Relaxed structures from a DFT study of one Zn atom on free-standing monolayer 1H-MoS2 with two neighbouring S vacancies in the upper face

They can include metastable forms and reference structures, such as a clean host or a free molecule. Learned potentials proposed many of the starting structures, and made any amorphous part.

A slab (Mo27S52Zn), relaxed in r2SCAN+rVV10:
80
Lattice="14.2758 8.2421 0 -14.2758 8.2421 0 0 0 17" pbc="T T F"
S -0.806 1.433 6.771
S 2.385 1.433 6.877
S -2.404 4.143 6.891
S 0.81 4.131 6.899
S -10.295 6.891 6.916
S -0.798 6.896 6.949
S 11.891 6.883 6.863
S 10.301 9.656 6.899
S -0.812 12.363 6.919
S 2.404 12.353 6.906
S 0.773 15.128 6.886
S -5.56 4.146 6.961
S 3.976 4.139 6.978
S 7.141 4.14 6.995
S -7.139 6.899 6.979
S -3.976 6.897 6.972
S 2.386 6.881 6.969
S 5.558 6.881 6.989
S 8.724 6.888 6.968
S -8.727 9.645 6.986
S -5.555 9.645 6.997
S -2.388 9.637 6.976
S 0.791 9.63 6.966
S 3.975 9.619 6.973
S 7.14 9.632 6.971
S -3.958 12.39 6.985
S 5.559 12.378 6.965
Mo 13.439 7.908 8.321
Mo -2.337 2.285 8.388
Mo 0.736 2.257 8.383
Mo -11.921 7.833 8.404
Mo 0.802 13.265 8.422
Mo 3.932 2.304 8.52
Mo -3.961 5.045 8.504
Mo -0.798 5.021 8.459
Mo 2.369 5.035 8.51
Mo -7.139 5.06 8.525
Mo 5.551 5.052 8.547
Mo 8.738 5.068 8.538
Mo -8.744 7.805 8.524
Mo -5.554 7.805 8.543
Mo -2.38 7.798 8.524
Mo 0.791 7.791 8.517
Mo 3.965 7.795 8.537
Mo 7.152 7.808 8.535
Mo 10.355 7.827 8.474
Mo 2.383 10.55 8.511
Mo 5.557 10.549 8.527
Mo -3.957 10.561 8.544
Mo -0.794 10.557 8.518
Mo 8.742 10.555 8.509
Mo -2.341 13.342 8.502
Mo 3.946 13.305 8.491
Mo -7.144 10.554 8.552
S 2.23 1.345 10.024
S 0.733 4.031 10
S -2.333 4.054 10.005
S -10.399 6.9 10.033
S 12.024 7.007 10.025
S 10.417 9.643 10.015
S 2.36 12.415 10.044
S -5.539 4.137 10.072
S 3.938 4.126 10.086
S 7.147 4.149 10.103
S -0.792 6.839 10.051
S -7.157 6.887 10.088
S -3.955 6.866 10.081
S 2.362 6.863 10.079
S 5.559 6.891 10.096
S 8.778 6.919 10.069
S -8.761 9.63 10.088
S -5.548 9.639 10.103
S -2.366 9.634 10.086
S 0.794 9.631 10.068
S 3.962 9.639 10.082
S 7.162 9.645 10.082
S -3.925 12.421 10.079
S -0.759 12.437 10.052
S 5.533 12.395 10.066
Zn 0.65 15.188 10.229

A slab (Mo27S52Zn), relaxed in r2SCAN+rVV10:
80
Lattice="14.2758 8.2421 0 -14.2758 8.2421 0 0 0 17" pbc="T T F"
Zn 0.803 2.36 5.584
S -0.83 1.358 8.093
S 0.767 15.079 8.093
S -2.412 4.113 8.207
S 0.802 4.12 8.186
S -10.311 6.873 8.192
S -11.895 9.61 8.16
S 10.313 9.63 8.225
S 2.359 12.337 8.209
S -0.778 12.352 8.225
S -2.337 15.13 8.18
S -5.561 4.119 8.275
S 3.973 4.101 8.292
S -7.145 6.877 8.282
S -3.979 6.876 8.285
S -0.802 6.879 8.26
S 2.386 6.857 8.281
S 5.56 6.854 8.309
S 8.742 6.87 8.289
S -8.738 9.625 8.293
S -5.56 9.626 8.309
S -2.385 9.623 8.288
S 0.789 9.606 8.275
S 3.968 9.598 8.285
S 7.144 9.605 8.288
S 5.558 12.348 8.26
S -7.135 12.363 8.313
S -3.954 12.372 8.289
Mo -0.716 16.063 9.636
Mo 0.721 2.226 9.651
Mo -2.324 2.268 9.718
Mo -11.995 7.75 9.66
Mo 0.802 13.333 9.717
Mo 3.907 2.255 9.826
Mo -7.149 5.037 9.828
Mo -3.965 5.024 9.819
Mo -0.802 4.998 9.766
Mo 2.364 5.002 9.817
Mo -8.763 7.783 9.817
Mo -2.381 7.782 9.835
Mo 0.79 7.771 9.827
Mo 10.382 7.812 9.791
Mo -0.782 10.545 9.827
Mo 2.37 10.536 9.82
Mo 5.551 10.529 9.835
Mo 8.744 10.531 9.827
Mo -2.319 13.321 9.792
Mo 3.93 13.288 9.767
Mo 5.545 5.022 9.865
Mo -5.562 7.784 9.851
Mo 3.963 7.773 9.851
Mo 7.158 7.783 9.853
Mo -7.154 10.53 9.864
Mo -3.956 10.545 9.853
Mo -5.528 13.29 9.854
S 2.13 1.234 11.283
S -2.331 4.045 11.323
S 0.729 3.987 11.292
S -10.459 6.876 11.295
S 10.426 9.623 11.336
S 2.338 12.439 11.324
S -0.729 12.454 11.336
S -2.168 15.228 11.292
S -5.55 4.119 11.382
S 3.92 4.079 11.394
S -0.794 6.817 11.36
S 2.36 6.832 11.387
S -7.178 6.866 11.387
S -3.962 6.851 11.391
S 5.557 6.865 11.411
S 8.798 6.897 11.383
S -8.784 9.594 11.394
S -5.551 9.618 11.411
S -2.362 9.623 11.395
S 0.794 9.614 11.382
S 3.955 9.626 11.392
S 7.156 9.623 11.395
S -7.127 12.367 11.416
S -3.903 12.407 11.384
S 5.509 12.384 11.361

A slab (Mo27S52Zn), relaxed in r2SCAN+rVV10:
80
Lattice="14.2758 8.2421 0 -14.2758 8.2421 0 0 0 17" pbc="T T F"
Zn -11.831 7.758 5.589
S -0.831 1.362 8.088
S 0.763 15.082 8.088
S 2.377 1.373 8.155
S -2.41 4.112 8.205
S 0.799 4.113 8.187
S -10.305 6.872 8.181
S 11.936 6.89 8.175
S 10.31 9.63 8.22
S 2.358 12.334 8.202
S -0.778 12.353 8.22
S -5.56 4.118 8.27
S 3.968 4.099 8.289
S -7.142 6.875 8.277
S -3.977 6.875 8.281
S -0.801 6.876 8.256
S 2.385 6.853 8.278
S 5.559 6.851 8.303
S 8.74 6.868 8.284
S -8.735 9.627 8.287
S -5.558 9.626 8.304
S -2.384 9.622 8.284
S 0.789 9.604 8.27
S 3.967 9.595 8.279
S 7.143 9.603 8.283
S 5.558 12.346 8.255
S -7.135 12.361 8.308
S -3.953 12.373 8.284
Mo -11.986 7.749 9.646
Mo 13.555 7.828 9.631
Mo 0.717 2.216 9.655
Mo -2.327 2.265 9.712
Mo 0.804 13.332 9.713
Mo -7.149 5.036 9.822
Mo -3.964 5.022 9.815
Mo -0.801 4.997 9.762
Mo 2.361 4.999 9.812
Mo -8.761 7.783 9.812
Mo -5.56 7.783 9.846
Mo -2.38 7.78 9.831
Mo 0.79 7.769 9.823
Mo 3.962 7.77 9.846
Mo 7.157 7.781 9.848
Mo 10.379 7.811 9.786
Mo -10.367 10.493 9.822
Mo -3.955 10.545 9.848
Mo -0.782 10.545 9.822
Mo 2.371 10.533 9.815
Mo 5.55 10.526 9.83
Mo 8.743 10.53 9.822
Mo -5.528 13.289 9.849
Mo -2.317 13.323 9.786
Mo 3.929 13.286 9.761
Mo 5.544 5.019 9.859
Mo -7.152 10.529 9.86
S -2.332 4.043 11.32
S 0.727 3.983 11.29
S -10.456 6.875 11.288
S 12.106 6.988 11.287
S -12.139 9.466 11.278
S 10.423 9.621 11.331
S 2.34 12.438 11.318
S -0.727 12.455 11.331
S -5.551 4.118 11.377
S 3.919 4.075 11.389
S -3.961 6.849 11.387
S -0.794 6.816 11.357
S 2.36 6.83 11.383
S -7.177 6.865 11.382
S 5.556 6.863 11.406
S 8.796 6.896 11.379
S -8.782 9.593 11.389
S -5.55 9.618 11.407
S -2.361 9.623 11.39
S 0.794 9.613 11.377
S 3.954 9.623 11.386
S 7.155 9.622 11.39
S -7.128 12.366 11.411
S -3.901 12.408 11.378
S 5.508 12.383 11.354

A slab (Mo27S52Zn), relaxed in r2SCAN+rVV10:
80
Lattice="14.2758 8.2421 0 -14.2758 8.2421 0 0 0 17" pbc="T T F"
Zn -13.382 8.751 5.527
S -0.834 1.365 8.147
S 0.765 15.078 8.147
S 2.385 1.376 8.218
S 0.799 4.118 8.241
S -10.309 6.874 8.241
S 11.934 6.889 8.228
S -5.562 4.12 8.331
S -2.413 4.114 8.265
S -7.145 6.879 8.338
S -3.98 6.877 8.341
S -0.802 6.879 8.315
S 2.385 6.856 8.338
S 8.739 6.871 8.344
S -2.385 9.624 8.344
S 0.788 9.606 8.331
S 3.967 9.598 8.341
S 7.142 9.605 8.344
S 10.309 9.634 8.28
S 2.357 12.336 8.265
S 5.557 12.349 8.315
S -3.955 12.374 8.344
S -0.777 12.352 8.281
S 3.971 4.101 8.351
S 7.14 4.121 8.371
S 5.559 6.854 8.365
S -8.738 9.629 8.351
S -5.56 9.628 8.365
Mo 0.719 2.22 9.707
Mo -11.992 7.754 9.707
Mo 13.558 7.827 9.681
Mo -2.329 2.269 9.776
Mo -0.802 4.999 9.82
Mo 10.38 7.814 9.845
Mo -2.317 13.323 9.845
Mo 0.802 13.332 9.777
Mo 3.929 13.289 9.82
Mo 3.909 2.256 9.89
Mo -7.15 5.038 9.883
Mo -3.966 5.025 9.876
Mo 2.361 5.002 9.872
Mo 5.544 5.023 9.922
Mo 8.747 5.049 9.909
Mo -8.763 7.785 9.871
Mo -5.563 7.785 9.907
Mo -2.381 7.782 9.891
Mo 0.789 7.771 9.883
Mo 3.962 7.773 9.907
Mo 7.157 7.784 9.909
Mo -7.153 10.531 9.922
Mo -3.956 10.547 9.909
Mo -0.783 10.545 9.883
Mo 2.369 10.536 9.876
Mo 5.55 10.529 9.891
Mo 8.741 10.532 9.883
S 2.132 1.23 11.339
S 0.727 3.984 11.345
S -10.461 6.878 11.345
S 12.11 6.991 11.341
S -2.333 4.047 11.38
S -5.553 4.121 11.438
S -0.795 6.817 11.415
S 2.358 6.832 11.443
S -7.179 6.867 11.443
S -3.962 6.852 11.448
S 8.798 6.899 11.438
S 0.793 9.614 11.438
S 3.954 9.626 11.448
S 10.422 9.623 11.392
S -3.901 12.41 11.438
S 2.339 12.439 11.38
S 5.507 12.386 11.415
S -0.73 12.455 11.392
S 3.918 4.082 11.453
S 7.149 4.126 11.473
S 5.556 6.866 11.468
S -8.781 9.593 11.453
S -5.55 9.619 11.468
S -2.363 9.624 11.451
S 7.154 9.624 11.451

A slab (Mo27S52Zn), relaxed in r2SCAN+rVV10:
80
Lattice="14.2758 8.2421 0 -14.2758 8.2421 0 0 0 17" pbc="T T F"
Zn 0.814 0.469 5.941
S -0.782 1.39 7.74
S 2.406 1.389 7.742
S 0.81 15.113 7.742
S 0.812 4.163 7.813
S -10.265 6.864 7.813
S 11.888 6.864 7.813
S -5.545 4.139 7.944
S -2.395 4.135 7.879
S 4.019 4.135 7.88
S 7.168 4.139 7.944
S -7.116 6.886 7.932
S -0.782 6.88 7.932
S 2.405 6.88 7.932
S 8.739 6.885 7.932
S 0.812 9.613 7.944
S -8.686 9.656 7.88
S 10.309 9.656 7.879
S -0.76 12.343 7.88
S 2.383 12.343 7.879
S -3.944 12.368 7.932
S 5.567 12.368 7.932
S -3.953 6.883 7.951
S 5.576 6.883 7.951
S -5.527 9.631 7.952
S -2.36 9.62 7.952
S 3.984 9.62 7.951
S 7.151 9.631 7.951
Mo 0.812 2.185 9.233
Mo -11.979 7.852 9.233
Mo 13.6 7.855 9.233
Mo -2.331 2.283 9.383
Mo 3.955 2.284 9.383
Mo -0.776 5 9.433
Mo 2.399 5 9.433
Mo -8.747 7.821 9.433
Mo 10.37 7.821 9.433
Mo -2.318 13.314 9.433
Mo 0.812 13.324 9.383
Mo 3.941 13.314 9.433
Mo -3.947 5.039 9.493
Mo 5.571 5.039 9.493
Mo -7.138 5.059 9.49
Mo 8.761 5.059 9.491
Mo -5.543 7.798 9.506
Mo -2.358 7.785 9.505
Mo 0.812 7.774 9.49
Mo 3.981 7.785 9.505
Mo 7.167 7.798 9.505
Mo -7.127 10.548 9.493
Mo -0.766 10.547 9.493
Mo 2.39 10.547 9.493
Mo 8.751 10.548 9.493
Mo -3.94 10.551 9.506
Mo 5.563 10.55 9.505
S 0.812 3.926 10.899
S -10.471 6.983 10.9
S 12.094 6.984 10.899
S 0.811 0.47 10.987
S -5.542 4.137 11.048
S -2.314 4.052 10.988
S 3.937 4.052 10.988
S 7.166 4.138 11.048
S -0.766 6.814 11.03
S 2.389 6.814 11.03
S -7.18 6.905 11.03
S 8.804 6.905 11.03
S -8.798 9.626 10.989
S 0.812 9.616 11.048
S 10.422 9.626 10.988
S -3.894 12.415 11.03
S 5.518 12.414 11.03
S -0.728 12.455 10.988
S 2.352 12.455 10.988
S -3.949 6.867 11.058
S 5.572 6.868 11.058
S -5.542 9.635 11.059
S -2.349 9.631 11.058
S 3.972 9.631 11.058
S 7.166 9.635 11.058

A slab (Mo27S52Zn), relaxed in r2SCAN+rVV10:
80
Lattice="14.2758 8.2421 0 -14.2758 8.2421 0 0 0 17" pbc="T T F"
Zn 13.399 7.742 5.55
S -0.809 1.388 8.121
S 0.793 15.099 8.12
S 2.395 1.389 8.204
S -2.39 4.131 8.242
S 0.822 4.128 8.232
S -10.295 6.899 8.232
S 11.943 6.901 8.202
S 2.378 12.357 8.242
S -5.544 4.138 8.309
S 3.987 4.118 8.331
S 7.157 4.138 8.348
S -7.128 6.896 8.318
S -3.961 6.893 8.319
S -0.782 6.893 8.295
S 2.403 6.872 8.318
S 5.575 6.871 8.343
S 8.754 6.887 8.321
S -8.721 9.645 8.331
S -5.543 9.644 8.343
S -2.367 9.639 8.321
S 0.806 9.623 8.309
S 3.984 9.616 8.319
S 7.159 9.623 8.321
S 10.325 9.65 8.254
S -3.939 12.389 8.321
S -0.761 12.367 8.255
S 5.574 12.369 8.295
Mo 13.569 7.84 9.647
Mo 0.735 2.237 9.704
Mo -2.31 2.282 9.748
Mo -11.976 7.769 9.704
Mo 0.816 13.351 9.748
Mo -0.781 5.014 9.801
Mo 10.397 7.831 9.822
Mo -2.3 13.34 9.822
Mo 3.947 13.31 9.801
Mo 3.927 2.273 9.865
Mo -3.947 5.04 9.853
Mo 2.38 5.019 9.855
Mo 5.562 5.04 9.9
Mo -7.132 5.056 9.863
Mo 8.764 5.066 9.886
Mo -8.744 7.803 9.855
Mo -5.544 7.801 9.886
Mo -2.363 7.798 9.869
Mo 0.808 7.788 9.862
Mo 3.979 7.791 9.886
Mo 7.173 7.801 9.886
Mo -7.135 10.548 9.9
Mo 5.567 10.548 9.869
Mo 8.759 10.549 9.86
Mo -3.938 10.563 9.886
Mo -0.766 10.562 9.86
Mo 2.387 10.555 9.853
S 2.154 1.25 11.324
S 0.746 4.006 11.335
S -10.438 6.894 11.335
S 12.126 7.007 11.318
S -5.533 4.136 11.416
S -2.314 4.058 11.356
S 3.94 4.098 11.433
S -0.776 6.834 11.395
S -7.158 6.884 11.424
S -3.943 6.867 11.425
S 2.378 6.852 11.424
S 5.574 6.884 11.446
S 8.815 6.916 11.415
S -8.762 9.614 11.433
S -5.532 9.636 11.446
S -2.345 9.641 11.428
S 0.811 9.633 11.416
S 3.971 9.645 11.425
S 7.172 9.642 11.428
S 10.441 9.639 11.367
S -3.884 12.427 11.415
S 5.525 12.403 11.395
S -0.713 12.473 11.367
S 2.352 12.46 11.356
S 7.167 4.144 11.45
